Relaxed surfaces of ZnO (P63mc)

Miller indices refer to the conventional cell with roughly a = 3.2 Å, c = 5.2 Å. A slab's termination, or an adsorbate's site, needn't be the most stable one. Unless it was free, the lattice is the bulk crystal's, which may come from another functional.

A (10-10) slab (6 O and 6 Zn atoms), relaxed in r2SCAN:
12
Lattice="3.2353 0 0 0 5.2107 0 0 0 20.4777" pbc="T T F"
O 1.618 1.965 6.975
Zn 1.618 0.158 7.337
Zn 0 2.588 7.764
O 0 4.549 7.944
O 0 1.937 9.731
Zn 0 5.184 9.882
Zn 1.618 2.578 10.596
O 1.618 4.542 10.746
O 1.618 1.943 12.533
Zn 1.618 5.193 12.713
Zn 0 2.763 13.14
O 0 4.57 13.503

A (10-10) slab with CO added as an adsorbate (1 C, 13 O and 12 Zn atoms), relaxed in r2SCAN with the first 12 atoms held:
26
Lattice="3.2353 5.2107 0 -3.2353 5.2107 0 0 0 20.4777" pbc="T T F"
O -1.618 7.176 5.725
O 1.618 7.176 5.725
Zn -1.618 5.369 6.087
Zn 1.618 5.369 6.087
Zn 0 2.588 6.514
Zn 0 7.799 6.514
O 0 4.549 6.694
O 0 9.759 6.694
O 0 1.937 8.481
O 0 7.147 8.481
Zn 0 5.184 8.632
Zn 0 10.394 8.632
Zn -1.627 7.762 9.391
Zn 1.627 7.762 9.391
O -1.609 4.528 9.505
O 1.609 4.529 9.505
O -1.733 7.117 11.281
O 1.73 7.12 11.283
Zn -1.747 5.144 11.399
Zn 1.745 5.147 11.399
Zn -0.002 7.614 12.045
O -0.002 9.505 12.198
Zn -0.001 2.613 12.264
O -0.002 5.254 12.409
C 0.016 4.224 13.401
O 0.045 4.503 14.551

A (10-10) slab with CO added as an adsorbate (1 C, 13 O and 12 Zn atoms), relaxed in r2SCAN with the first 12 atoms held:
26
Lattice="3.2353 5.2107 0 -3.2353 5.2107 0 0 0 20.4777" pbc="T T F"
O -1.618 7.176 5.725
O 1.618 7.176 5.725
Zn -1.618 5.369 6.087
Zn 1.618 5.369 6.087
Zn 0 2.588 6.514
Zn 0 7.799 6.514
O 0 4.549 6.694
O 0 9.759 6.694
O 0 1.937 8.481
O 0 7.147 8.481
Zn 0 5.184 8.632
Zn 0 10.394 8.632
Zn -1.628 7.776 9.368
Zn 1.628 7.776 9.368
O -1.619 4.537 9.497
O 1.619 4.537 9.497
O -1.603 7.151 11.292
O 1.603 7.151 11.292
Zn -1.568 5.173 11.433
Zn 1.568 5.173 11.433
Zn 0 8.023 11.846
Zn 0 2.607 12.161
O 0 4.482 12.266
O 0 9.836 12.262
C -0.002 1.394 13.929
O -0.006 0.897 14.938
